Relaxed crystal structures

AgCuHgGeS4 (I-4), relaxed in HSE06:
{"group": "I-4", "cell": {"a": 5.61, "c": 11.013}, "sites": [["Ag", "2a", 0, 0, 0], ["Cu", "2b", 0, 0, 0.5], ["Hg", "2c", 0, 0.5, 0.25], ["Ge", "2d", 0, 0.5, 0.75], ["S", "8g", 0.2072, 0.2597, 0.6267]]}

LiCuHgSiS4 (I-4), relaxed in HSE06:
{"group": "I-4", "cell": {"a": 5.476, "c": 10.664}, "sites": [["Li", "2a", 0, 0, 0], ["Cu", "2b", 0, 0, 0.5], ["Hg", "2c", 0, 0.5, 0.25], ["Si", "2d", 0, 0.5, 0.75], ["S", "8g", 0.211, 0.2784, 0.6255]]}

CuHgSBr (P21/m), relaxed in HSE06:
{"group": "P2_1/m", "cell": {"a": 4.093, "b": 7.181, "c": 7.19, "beta": 93.53}, "sites": [["Hg", "2a", 0, 0, 0], ["S", "2e", 0.3228, 0.25, 0.1219], ["Cu", "2e", 0.2543, 0.25, 0.4271], ["Br", "2e", 0.7855, 0.25, 0.6106]]}

NaCuHgHfO4 (P2/m), relaxed in HSE06:
{"group": "P2/m", "cell": {"a": 6.132, "b": 3.29, "c": 6.195, "beta": 108.46}, "sites": [["Cu", "1a", 0, 0, 0], ["Hg", "1e", 0.5, 0.5, 0], ["Hf", "1f", 0, 0.5, 0.5], ["Na", "1g", 0.5, 0, 0.5], ["O", "2m", 0.0574, 0, 0.3077], ["O", "2n", 0.6519, 0.5, 0.3284]]}

CaYCuHgO4 (P2/m), relaxed in HSE06:
{"group": "P2/m", "cell": {"a": 6.151, "b": 3.539, "c": 6.277, "beta": 107.95}, "sites": [["Cu", "1a", 0, 0, 0], ["Hg", "1e", 0.5, 0.5, 0], ["Y", "1f", 0, 0.5, 0.5], ["Ca", "1g", 0.5, 0, 0.5], ["O", "2m", 0.0898, 0, 0.3073], ["O", "2n", 0.6195, 0.5, 0.326]]}

CsCuHgSiS4 (I212121), relaxed in HSE06:
{"group": "I2_12_12_1", "cell": {"a": 11.062, "b": 10.439, "c": 8.7}, "sites": [["Cs", "4c", 0, 0.25, 0.6158], ["Si", "4c", 0, 0.25, 0.1318], ["Cu", "4a", 0.854, 0, 0.25], ["Hg", "4b", 0.25, 0.1071, 0], ["S", "8d", 0.1586, 0.2923, 0.2579], ["S", "8d", 0.0383, 0.0865, 0.9874]]}

CsCuHgSiS4 (I212121), relaxed in HSEsol:
{"group": "I2_12_12_1", "cell": {"a": 10.627, "b": 10.117, "c": 8.474}, "sites": [["Cs", "4c", 0, 0.25, 0.6257], ["Si", "4c", 0, 0.25, 0.1409], ["Cu", "4a", 0.8517, 0, 0.25], ["Hg", "4b", 0.25, 0.0985, 0], ["S", "8d", 0.1671, 0.2872, 0.2667], ["S", "8d", 0.0304, 0.0785, 0.996]]}

CuHg2PCl2 (I-42d), relaxed in HSE06:
{"group": "I-42d", "cell": {"a": 7.667, "c": 10.937}, "sites": [["P", "4a", 0, 0, 0], ["Cu", "4b", 0, 0, 0.5], ["Hg", "8d", 0.0396, 0.25, 0.125], ["Cl", "8d", 0.4298, 0.25, 0.125]]}

CuHg2PCl2 (I41/amd), relaxed in HSE06:
{"group": "I4_1/amd", "origin": 2, "cell": {"a": 7.678, "c": 11.934}, "sites": [["Cu", "4a", 0, 0.75, 0.125], ["Hg", "8d", 0, 0, 0.5], ["P", "4b", 0, 0.25, 0.375], ["Cl", "8e", 0, 0.25, 0.0515]]}

CuHg2PCl2 (Fdd2), relaxed in HSE06:
{"group": "Fdd2", "cell": {"a": 11.148, "b": 11.436, "c": 10.603}, "sites": [["P", "8a", 0, 0, 0], ["Cu", "8a", 0, 0, 0.6029], ["Hg", "16b", 0.1305, 0.1211, 0.1234], ["Cl", "16b", 0.3238, 0.9302, 0.1243]]}

KCuHgHfO4 (P2/m), relaxed in HSE06:
{"group": "P2/m", "cell": {"a": 6.933, "b": 3.332, "c": 6.301, "beta": 113}, "sites": [["Cu", "1a", 0, 0, 0], ["Hg", "1e", 0.5, 0.5, 0], ["Hf", "1f", 0, 0.5, 0.5], ["K", "1g", 0.5, 0, 0.5], ["O", "2m", 0.0345, 0, 0.3039], ["O", "2n", 0.6803, 0.5, 0.3248]]}

LiCuHgHfO4 (P2/m), relaxed in HSE06:
{"group": "P2/m", "cell": {"a": 5.603, "b": 3.234, "c": 6.089, "beta": 104.72}, "sites": [["Cu", "1a", 0, 0, 0], ["Hg", "1e", 0.5, 0.5, 0], ["Hf", "1f", 0, 0.5, 0.5], ["Li", "1g", 0.5, 0, 0.5], ["O", "2m", 0.0807, 0, 0.3092], ["O", "2n", 0.6302, 0.5, 0.3315]]}

NaCuHgHfO4 (P2/c), relaxed in r2SCAN:
{"group": "P2/c", "cell": {"a": 6.425, "b": 6.947, "c": 5.673, "beta": 111.88}, "sites": [["Hf", "2e", 0, 0.1218, 0.25], ["Na", "2e", 0, 0.6198, 0.25], ["Cu", "2f", 0.5, 0.9118, 0.25], ["Hg", "2f", 0.5, 0.3352, 0.25], ["O", "4g", 0.1922, 0.0866, 0.6389], ["O", "4g", 0.1786, 0.6544, 0.6876]]}

LiCuHgHfO4 (P2/c), relaxed in r2SCAN:
{"group": "P2/c", "cell": {"a": 6.351, "b": 6.525, "c": 5.476, "beta": 110.69}, "sites": [["Hf", "2e", 0, 0.1337, 0.25], ["Li", "2e", 0, 0.6008, 0.25], ["Cu", "2f", 0.5, 0.9037, 0.25], ["Hg", "2f", 0.5, 0.3594, 0.25], ["O", "4g", 0.1932, 0.0945, 0.6428], ["O", "4g", 0.1698, 0.6309, 0.6541]]}

NaCuHgHfO4 (P2/c), relaxed in HSE06:
{"group": "P2/c", "cell": {"a": 6.402, "b": 7.06, "c": 5.713, "beta": 111.35}, "sites": [["Hf", "2e", 0, 0.1189, 0.25], ["Na", "2e", 0, 0.6157, 0.25], ["Cu", "2f", 0.5, 0.9103, 0.25], ["Hg", "2f", 0.5, 0.3333, 0.25], ["O", "4g", 0.1911, 0.085, 0.6343], ["O", "4g", 0.1792, 0.6594, 0.6856]]}

NaCuHgHfO4 (Pbcm), relaxed in HSE06:
{"group": "Pbcm", "cell": {"a": 7.087, "b": 5.704, "c": 11.982}, "sites": [["Hf", "4c", 0.1176, 0.25, 0], ["Na", "4c", 0.6145, 0.25, 0], ["Cu", "4d", 0.0879, 0.5614, 0.25], ["Hg", "4d", 0.6665, 0.5982, 0.25], ["O", "8e", 0.0841, 0.556, 0.0959], ["O", "8e", 0.6611, 0.606, 0.0875]]}

NaCuHgHfO4 (P-1), relaxed in HSE06:
{"group": "P-1", "cell": {"a": 6.629, "b": 3.246, "c": 10.957, "alpha": 87.46, "beta": 89.11, "gamma": 99.42}, "sites": [["Cu", "1a", 0, 0, 0], ["Cu", "1e", 0.5, 0.5, 0], ["Na", "1b", 0, 0, 0.5], ["Na", "1h", 0.5, 0.5, 0.5], ["Hf", "2i", 0.7973, 0.4782, 0.2583], ["Hg", "2i", 0.2894, -0.0316, 0.2461], ["O", "2i", 0.8931, 0.0303, 0.1514], ["O", "2i", 0.5133, 0.4017, 0.1667], ["O", "2i", 0.6984, -0.0558, 0.3693], ["O", "2i", 0.0784, 0.5663, 0.3453]]}
